Relaxed structures: P-43m Cu3TaTe4(100) on Pbam PbZrO3(001)

2 cells of Cu3TaTe4(100) on 1 of PbZrO3(001), with [010] along [100]; the film is strained by −0.1% and −0.4% in the plane and +0.2% along its normal. The learned potential PET-MAD placed the film on the substrate, for up to three pairs of terminations. DFT then relaxed up to 6 Å on each side of the interface, with the rest of the substrate held and the rest of the film rigid, and the same atoms of each slab alone.

The interface (24 Cu, 72 O, 24 Pb, 8 Ta, 32 Te and 24 Zr atoms), relaxed in r2SCAN+rVV10:
184
Lattice="5.8805 0 0 0 11.8044 0 0 0 61.44" pbc="T T F"
Pb 0.816 1.592 6.794
Pb 3.758 4.315 6.793
Pb 1.85 7.668 7.136
O 4.185 7.847 7.098
O 1.24 9.854 7.097
Pb 4.792 10.034 7.13
O 4.606 2.264 7.26
O 1.671 3.641 7.26
O 0.28 0.316 8.687
O 3.228 5.578 8.692
O 0.258 6.092 8.929
O 3.192 11.617 8.925
Zr 4.489 7.271 9.063
Zr 1.544 10.436 9.062
Zr 4.364 1.495 9.197
Zr 1.427 4.406 9.197
O 2.529 8.52 9.203
O 5.467 9.186 9.202
O 2.973 2.888 9.704
O 0.034 3.013 9.701
O 4.12 7.146 11.127
O 1.182 10.557 11.126
O 4.71 1.018 11.206
Pb 1.242 1.542 11.184
Pb 4.179 4.365 11.185
O 1.774 4.884 11.207
Pb 1.685 7.46 11.195
Pb 4.629 10.252 11.197
O 0.182 2.816 12.968
O 3.122 3.086 12.968
O 2.759 8.718 12.968
O 5.699 8.989 12.968
Zr 4.36 1.469 13.234
Zr 1.42 4.433 13.234
Zr 4.46 7.371 13.234
Zr 1.52 10.335 13.234
O 2.94 0 13.414
O 0 5.902 13.414
O 0 0 13.621
O 2.94 5.902 13.621
Pb 1.189 1.45 15.279
O 4.562 1.858 15.279
O 1.622 4.045 15.279
Pb 4.129 4.452 15.279
Pb 1.752 7.352 15.279
O 4.259 7.76 15.279
O 1.319 9.947 15.279
Pb 4.692 10.354 15.279
O 0 0 16.937
O 2.94 5.902 16.937
O 2.94 0 17.144
O 0 5.902 17.144
Zr 4.36 1.469 17.324
Zr 1.42 4.433 17.324
Zr 4.46 7.371 17.324
Zr 1.52 10.335 17.324
O 0.182 2.816 17.589
O 3.122 3.086 17.589
O 2.759 8.718 17.589
O 5.699 8.989 17.589
O 4.705 1.11 19.375
Pb 1.231 1.52 19.375
Pb 4.172 4.382 19.375
O 1.764 4.792 19.375
O 4.116 7.013 19.375
Pb 1.709 7.422 19.375
Pb 4.649 10.284 19.375
O 1.176 10.694 19.375
O 0.182 2.816 21.161
O 3.122 3.086 21.161
O 2.759 8.718 21.161
O 5.699 8.989 21.161
Zr 4.36 1.469 21.427
Zr 1.42 4.433 21.427
Zr 4.46 7.371 21.427
Zr 1.52 10.335 21.427
O 2.94 0 21.607
O 0 5.902 21.607
O 0 0 21.814
O 2.94 5.902 21.814
Pb 1.189 1.45 23.472
O 4.562 1.858 23.472
O 1.622 4.045 23.472
Pb 4.129 4.452 23.472
Pb 1.752 7.352 23.472
O 4.259 7.76 23.472
O 1.319 9.947 23.472
Pb 4.692 10.354 23.472
O 0 0 25.13
O 2.94 5.902 25.13
O 2.94 0.001 25.282
O 0 5.902 25.314
Zr 4.354 1.467 25.499
Zr 1.425 4.435 25.505
Zr 4.455 7.37 25.505
Zr 1.527 10.337 25.499
O 0.151 2.839 25.821
O 3.092 3.059 25.81
O 2.79 8.746 25.81
O 5.731 8.965 25.822
O 4.615 1.109 27.57
O 1.681 4.749 27.574
O 4.202 7.055 27.574
O 1.268 10.697 27.57
Pb 1.277 1.647 27.652
Pb 4.249 4.343 27.692
Pb 1.629 7.462 27.695
Pb 4.605 10.158 27.653
O 0.071 2.911 29.331
O 3.013 2.989 29.335
O 2.868 8.813 29.335
O 5.814 8.894 29.328
Zr 4.347 1.433 29.492
Zr 1.462 4.518 29.544
Zr 4.42 7.286 29.544
Zr 1.537 10.372 29.491
O 0.004 5.905 29.647
O 2.942 0 29.789
O 2.944 5.901 29.838
O 0.003 0.001 29.875
Cu 0.008 0.005 31.728
Te 1.514 4.39 32.83
Te 4.388 7.427 32.83
Te 4.341 1.577 32.917
Te 1.56 10.241 32.916
Cu 2.951 5.909 34.348
Ta 0.01 0.007 34.428
Cu 2.951 0.007 34.429
Cu 0.044 2.978 34.407
Ta 0.01 5.909 34.359
Cu 5.857 8.84 34.406
Te 4.362 4.392 35.914
Te 1.539 7.425 35.913
Te 1.54 1.543 35.952
Te 4.361 10.275 35.952
Cu 0.011 0.007 37.354
Cu 0.011 5.909 37.354
Te 4.361 1.542 38.777
Te 1.537 4.371 38.78
Te 4.361 7.444 38.777
Te 1.537 10.274 38.78
Ta 0.009 0.007 40.307
Cu 2.952 0.006 40.308
Cu 0.004 2.958 40.313
Ta 0.009 5.909 40.307
Cu 2.952 5.908 40.308
Cu 0.004 8.861 40.313
Te 1.534 1.536 41.842
Te 4.364 4.382 41.845
Te 1.534 7.438 41.842
Te 4.364 10.284 41.845
Cu 0.011 0.007 43.271
Cu 0.011 5.909 43.271
Te 4.361 1.542 44.694
Te 1.537 4.371 44.697
Te 4.361 7.444 44.694
Te 1.537 10.274 44.697
Ta 0.009 0.007 46.224
Cu 2.952 0.006 46.225
Cu 0.004 2.958 46.23
Ta 0.009 5.909 46.224
Cu 2.952 5.908 46.225
Cu 0.004 8.861 46.23
Te 1.534 1.536 47.759
Te 4.364 4.382 47.762
Te 1.534 7.438 47.759
Te 4.364 10.284 47.762
Cu 0.011 0.007 49.188
Cu 0.011 5.909 49.188
Te 4.364 1.54 50.608
Te 1.541 4.373 50.596
Te 4.351 7.441 50.593
Te 1.529 10.271 50.611
Cu 0.053 2.938 52.145
Ta 0.007 5.909 52.101
Cu 2.948 5.909 52.135
Cu 5.834 8.877 52.145
Ta 0.008 0.006 52.167
Cu 2.95 0.002 52.152
Te 1.51 1.498 53.709
Te 4.325 4.321 53.66
Te 1.567 7.496 53.662
Te 4.388 10.322 53.714
Cu 0.004 5.908 54.733

The strained slab of P-43m Cu3TaTe4(100) alone (24 Cu, 8 Ta and 32 Te atoms), relaxed in r2SCAN+rVV10:
64
Lattice="5.8805 0 0 0 11.8044 0 0 0 36" pbc="T T F"
Cu 0.015 0 6.552
Te 4.341 1.598 7.619
Te 1.517 4.422 7.557
Te 4.402 7.393 7.557
Te 1.578 10.216 7.621
Cu 2.959 0.007 9.133
Cu 0.071 2.98 9.133
Ta 0.02 5.908 9.105
Cu 2.96 5.907 9.117
Cu 5.848 8.833 9.134
Ta 0.02 0.006 9.168
Te 1.556 1.538 10.674
Te 4.376 4.373 10.658
Te 1.544 7.442 10.658
Te 4.363 10.28 10.674
Cu 0.015 0.01 12.083
Cu 0.015 5.913 12.083
Te 4.365 1.546 13.506
Te 1.542 4.375 13.509
Te 4.365 7.448 13.506
Te 1.542 10.277 13.509
Ta 0.014 0.011 15.037
Cu 2.956 0.01 15.037
Cu 0.009 2.962 15.042
Ta 0.014 5.913 15.037
Cu 2.956 5.912 15.037
Cu 0.009 8.864 15.042
Te 1.539 1.539 16.571
Te 4.369 4.386 16.574
Te 1.539 7.442 16.571
Te 4.369 10.288 16.574
Cu 0.015 0.01 18
Cu 0.015 5.913 18
Te 4.365 1.546 19.423
Te 1.542 4.375 19.426
Te 4.365 7.448 19.423
Te 1.542 10.277 19.426
Ta 0.014 0.011 20.953
Cu 2.956 0.01 20.954
Cu 0.009 2.962 20.959
Ta 0.014 5.913 20.953
Cu 2.956 5.912 20.954
Cu 0.009 8.864 20.959
Te 1.539 1.539 22.488
Te 4.369 4.386 22.491
Te 1.539 7.442 22.488
Te 4.369 10.288 22.491
Cu 0.015 0.01 23.917
Cu 0.015 5.913 23.917
Te 4.369 1.544 25.337
Te 1.545 4.377 25.325
Te 4.355 7.445 25.322
Te 1.534 10.275 25.34
Ta 0.011 5.912 26.83
Ta 0.012 0.01 26.896
Cu 2.955 0.006 26.881
Cu 0.058 2.941 26.874
Cu 2.953 5.912 26.864
Cu 5.839 8.881 26.875
Te 1.515 1.502 28.438
Te 4.329 4.325 28.39
Te 1.572 7.5 28.391
Te 4.393 10.326 28.444
Cu 0.009 5.912 29.462

The interface (24 Cu, 72 O, 24 Pb, 8 Ta, 32 Te and 24 Zr atoms), relaxed in r2SCAN+rVV10:
184
Lattice="5.8805 0 0 0 11.8044 0 0 0 61.44" pbc="T T F"
Pb 1.123 1.361 6.898
Pb 4.069 4.543 6.906
Pb 1.805 7.257 6.913
Pb 4.75 10.448 6.912
O 4.814 0.945 7.036
O 1.878 4.953 7.037
O 3.997 6.843 7.039
O 1.06 10.867 7.038
O 0.334 2.697 8.718
O 3.272 3.201 8.716
O 2.614 8.608 8.718
O 5.556 9.095 8.713
Zr 4.384 1.483 9.003
Zr 1.443 4.419 9.003
Zr 4.435 7.383 9.002
Zr 1.496 10.324 9.003
O 5.875 5.896 9.071
O 2.944 11.802 9.073
O 2.935 5.903 9.541
O 5.878 11.8 9.542
Pb 1.174 1.439 11.078
O 4.551 1.85 11.066
O 1.608 4.05 11.066
Pb 4.113 4.468 11.078
Pb 1.763 7.347 11.08
O 4.275 7.749 11.065
O 1.337 9.956 11.066
Pb 4.701 10.369 11.08
O 0 0 12.73
O 2.94 5.902 12.73
O 2.94 0 12.937
O 0 5.902 12.937
Zr 4.36 1.469 13.117
Zr 1.42 4.433 13.117
Zr 4.46 7.371 13.117
Zr 1.52 10.335 13.117
O 0.182 2.816 13.382
O 3.122 3.086 13.382
O 2.759 8.718 13.382
O 5.699 8.989 13.382
O 4.705 1.11 15.168
Pb 1.231 1.52 15.168
Pb 4.172 4.382 15.168
O 1.764 4.792 15.168
O 4.116 7.013 15.168
Pb 1.709 7.422 15.168
Pb 4.649 10.284 15.168
O 1.176 10.694 15.168
O 0.182 2.816 16.954
O 3.122 3.086 16.954
O 2.759 8.718 16.954
O 5.699 8.989 16.954
Zr 4.36 1.469 17.22
Zr 1.42 4.433 17.22
Zr 4.46 7.371 17.22
Zr 1.52 10.335 17.22
O 2.94 0 17.4
O 0 5.902 17.4
O 0 0 17.607
O 2.94 5.902 17.607
Pb 1.189 1.45 19.265
O 4.562 1.858 19.265
O 1.622 4.045 19.265
Pb 4.129 4.452 19.265
Pb 1.752 7.352 19.265
O 4.259 7.76 19.265
O 1.319 9.947 19.265
Pb 4.692 10.354 19.265
O 0 0 20.923
O 2.94 5.902 20.923
O 2.94 0 21.13
O 0 5.902 21.13
Zr 4.36 1.469 21.31
Zr 1.42 4.433 21.31
Zr 4.46 7.371 21.31
Zr 1.52 10.335 21.31
O 0.182 2.816 21.575
O 3.122 3.086 21.575
O 2.759 8.718 21.575
O 5.699 8.989 21.575
O 4.705 1.11 23.361
Pb 1.231 1.52 23.361
Pb 4.172 4.382 23.361
O 1.764 4.792 23.361
O 4.116 7.013 23.361
Pb 1.709 7.422 23.361
Pb 4.649 10.284 23.361
O 1.176 10.694 23.361
O 0.139 2.852 25.116
O 3.072 3.038 25.11
O 2.756 8.715 25.133
O 5.69 8.999 25.151
Zr 4.384 1.496 25.396
Zr 1.442 4.42 25.403
Zr 4.46 7.357 25.391
Zr 1.502 10.336 25.394
O 0.055 5.952 25.564
O 3.015 11.735 25.59
O 2.952 5.904 25.833
O 0.016 11.8 25.847
Pb 4.498 10.519 27.394
O 4.435 1.736 27.475
O 1.477 4.15 27.475
Pb 1.715 7.21 27.45
O 4.327 7.764 27.461
O 1.491 9.955 27.464
Pb 1.265 1.424 27.703
Pb 4.242 4.478 27.753
O 2.913 5.942 29.171
O 5.839 11.763 29.162
O 5.808 5.83 29.349
O 2.862 0.053 29.352
Zr 4.33 1.513 29.446
Zr 1.416 4.367 29.444
Zr 4.522 7.457 29.392
Zr 1.437 10.272 29.386
O 0.129 2.796 29.592
O 3.082 3.107 29.564
O 2.943 8.836 29.763
O 0.01 8.861 29.78
Cu 2.933 8.813 31.621
Te 4.446 1.397 32.727
Te 1.436 4.431 32.73
Te 4.486 7.248 32.812
Te 1.389 10.383 32.815
Cu 5.879 2.915 34.249
Ta 2.94 2.913 34.257
Cu 2.905 5.847 34.304
Ta 2.938 8.816 34.325
Cu 5.877 8.816 34.326
Cu 2.972 11.785 34.301
Te 1.413 1.397 35.81
Te 4.466 4.432 35.812
Te 4.468 10.353 35.849
Te 1.408 7.28 35.85
Cu 2.939 2.914 37.252
Cu 2.939 8.817 37.252
Te 4.465 1.377 38.678
Te 1.408 4.45 38.675
Te 4.465 7.279 38.678
Te 1.408 10.352 38.675
Ta 2.937 2.915 40.205
Cu 5.88 2.914 40.206
Cu 2.932 5.866 40.211
Ta 2.937 8.817 40.205
Cu 5.88 8.816 40.206
Cu 2.932 11.768 40.211
Te 1.412 1.388 41.742
Te 4.462 4.443 41.74
Te 1.412 7.29 41.742
Te 4.462 10.346 41.74
Cu 2.939 2.914 43.169
Cu 2.939 8.817 43.169
Te 4.465 1.377 44.594
Te 1.408 4.45 44.591
Te 4.465 7.279 44.594
Te 1.408 10.352 44.591
Ta 2.937 2.915 46.122
Cu 5.88 2.914 46.122
Cu 2.932 5.866 46.127
Ta 2.937 8.817 46.122
Cu 5.88 8.816 46.122
Cu 2.932 11.768 46.127
Te 1.412 1.388 47.659
Te 4.462 4.443 47.656
Te 1.412 7.29 47.659
Te 4.462 10.346 47.656
Cu 2.939 2.914 49.086
Cu 2.939 8.817 49.086
Te 4.468 1.379 50.494
Te 1.398 4.447 50.49
Te 4.457 7.276 50.509
Te 1.411 10.35 50.505
Ta 2.935 2.914 51.999
Cu 5.876 2.914 52.032
Cu 2.881 5.883 52.043
Cu 5.878 8.812 52.049
Cu 2.981 11.748 52.042
Ta 2.936 8.816 52.065
Te 1.372 1.327 53.558
Te 4.495 4.501 53.559
Te 1.436 7.328 53.612
Te 4.438 10.308 53.606
Cu 2.932 2.913 54.63

The interface (24 Cu, 72 O, 24 Pb, 8 Ta, 32 Te and 24 Zr atoms), relaxed in r2SCAN+rVV10:
184
Lattice="5.8805 0 0 0 11.8044 0 0 0 61.44" pbc="T T F"
O 0.055 2.835 6.865
O 2.994 3.064 6.866
O 2.888 8.742 6.863
O 5.832 8.959 6.853
O 2.938 0.002 7.139
O 5.872 5.895 7.145
Zr 4.312 1.585 7.167
Zr 1.372 4.317 7.168
Zr 4.505 7.492 7.166
Zr 1.564 10.216 7.169
O 2.937 5.903 7.449
O 0.001 11.802 7.449
Pb 1.255 1.322 8.965
Pb 4.201 4.589 8.961
Pb 1.68 7.224 8.973
Pb 4.617 10.495 8.98
O 4.401 1.775 9.106
O 1.453 4.12 9.107
O 4.426 7.681 9.107
O 1.484 10.019 9.108
O 0.002 0 10.704
O 2.937 5.905 10.701
O 5.878 5.901 11.043
O 2.945 11.802 11.04
Zr 4.368 1.481 11.183
Zr 1.427 4.426 11.182
Zr 4.452 7.381 11.182
Zr 1.513 10.328 11.182
O 0.182 2.816 11.439
O 3.122 3.086 11.439
O 2.759 8.718 11.439
O 5.699 8.989 11.439
O 4.705 1.11 13.225
Pb 1.231 1.52 13.225
Pb 4.172 4.382 13.225
O 1.764 4.792 13.225
O 4.116 7.013 13.225
Pb 1.709 7.422 13.225
Pb 4.649 10.284 13.225
O 1.176 10.694 13.225
O 0.182 2.816 15.011
O 3.122 3.086 15.011
O 2.759 8.718 15.011
O 5.699 8.989 15.011
Zr 4.36 1.469 15.277
Zr 1.42 4.433 15.277
Zr 4.46 7.371 15.277
Zr 1.52 10.335 15.277
O 2.94 0 15.457
O 0 5.902 15.457
O 0 0 15.664
O 2.94 5.902 15.664
Pb 1.189 1.45 17.322
O 4.562 1.858 17.322
O 1.622 4.045 17.322
Pb 4.129 4.452 17.322
Pb 1.752 7.352 17.322
O 4.259 7.76 17.322
O 1.319 9.947 17.322
Pb 4.692 10.354 17.322
O 0 0 18.98
O 2.94 5.902 18.98
O 2.94 0 19.187
O 0 5.902 19.187
Zr 4.36 1.469 19.367
Zr 1.42 4.433 19.367
Zr 4.46 7.371 19.367
Zr 1.52 10.335 19.367
O 0.182 2.816 19.632
O 3.122 3.086 19.632
O 2.759 8.718 19.632
O 5.699 8.989 19.632
O 4.705 1.11 21.418
Pb 1.231 1.52 21.418
Pb 4.172 4.382 21.418
O 1.764 4.792 21.418
O 4.116 7.013 21.418
Pb 1.709 7.422 21.418
Pb 4.649 10.284 21.418
O 1.176 10.694 21.418
O 0.182 2.816 23.204
O 3.122 3.086 23.204
O 2.759 8.718 23.204
O 5.699 8.989 23.204
Zr 4.36 1.469 23.47
Zr 1.42 4.433 23.47
Zr 4.46 7.371 23.47
Zr 1.52 10.335 23.47
O 2.94 0 23.65
O 0 5.902 23.65
O 0 0 23.857
O 2.94 5.902 23.857
Pb 1.168 1.441 25.489
O 4.561 1.873 25.5
O 1.632 4.1 25.531
Pb 4.09 4.467 25.489
Pb 1.756 7.359 25.528
O 4.29 7.72 25.543
O 1.305 9.91 25.508
Pb 4.701 10.359 25.51
O 0.021 0.016 27.028
O 3.014 5.862 27.174
O 2.974 11.748 27.441
Zr 4.365 1.465 27.549
Zr 1.426 4.398 27.596
O 0.111 6.037 27.63
Zr 4.413 7.413 27.597
Zr 1.49 10.328 27.574
O 0.238 2.762 27.833
O 3.174 3.121 27.847
O 2.589 8.583 27.81
O 5.535 9.12 27.854
O 4.789 0.961 29.497
Pb 1.603 7.183 29.528
O 1.071 10.878 29.51
Pb 4.053 4.464 29.61
O 1.872 4.896 29.562
O 3.987 6.927 29.641
Pb 1.105 1.365 29.703
Pb 4.734 10.494 29.693
Cu 4.313 7.274 31.469
Te 2.959 2.998 32.717
Te 0.093 5.846 32.74
Te 2.897 8.957 32.73
Te 0.101 11.798 32.797
Cu 1.521 1.534 34.306
Ta 4.454 1.517 34.286
Cu 4.419 4.444 34.281
Cu 1.499 7.411 34.268
Ta 4.445 7.415 34.255
Cu 4.446 10.364 34.292
Te 0.092 3.062 35.822
Te 2.919 5.895 35.801
Te 0.09 8.933 35.802
Te 2.923 11.786 35.821
Cu 4.45 1.513 37.23
Cu 4.45 7.416 37.23
Te 2.919 3.049 38.653
Te 0.096 5.878 38.656
Te 2.919 8.951 38.653
Te 0.096 11.78 38.656
Cu 1.51 1.513 40.184
Ta 4.448 1.514 40.183
Cu 4.443 4.465 40.189
Cu 1.51 7.415 40.184
Ta 4.448 7.416 40.183
Cu 4.443 10.367 40.189
Te 0.093 3.042 41.718
Te 2.923 5.889 41.721
Te 0.093 8.944 41.718
Te 2.923 11.791 41.721
Cu 4.45 1.513 43.147
Cu 4.45 7.416 43.147
Te 2.919 3.049 44.57
Te 0.096 5.878 44.573
Te 2.919 8.951 44.57
Te 0.096 11.78 44.573
Cu 1.51 1.513 46.101
Ta 4.448 1.514 46.1
Cu 4.443 4.465 46.106
Cu 1.51 7.415 46.101
Ta 4.448 7.416 46.1
Cu 4.443 10.367 46.106
Te 0.093 3.042 47.635
Te 2.923 5.889 47.638
Te 0.093 8.944 47.635
Te 2.923 11.791 47.638
Cu 4.45 1.513 49.064
Cu 4.45 7.416 49.064
Te 2.909 3.046 50.469
Te 0.088 5.875 50.487
Te 2.923 8.949 50.484
Te 0.099 11.782 50.472
Cu 1.507 1.513 52.01
Ta 4.446 1.513 51.977
Cu 4.393 4.482 52.021
Cu 1.509 7.411 52.028
Ta 4.447 7.415 52.043
Cu 4.492 10.347 52.021
Te 0.126 3.1 53.538
Te 2.883 11.73 53.536
Te 2.947 5.926 53.59
Te 0.069 8.907 53.584
Cu 4.444 1.512 54.609
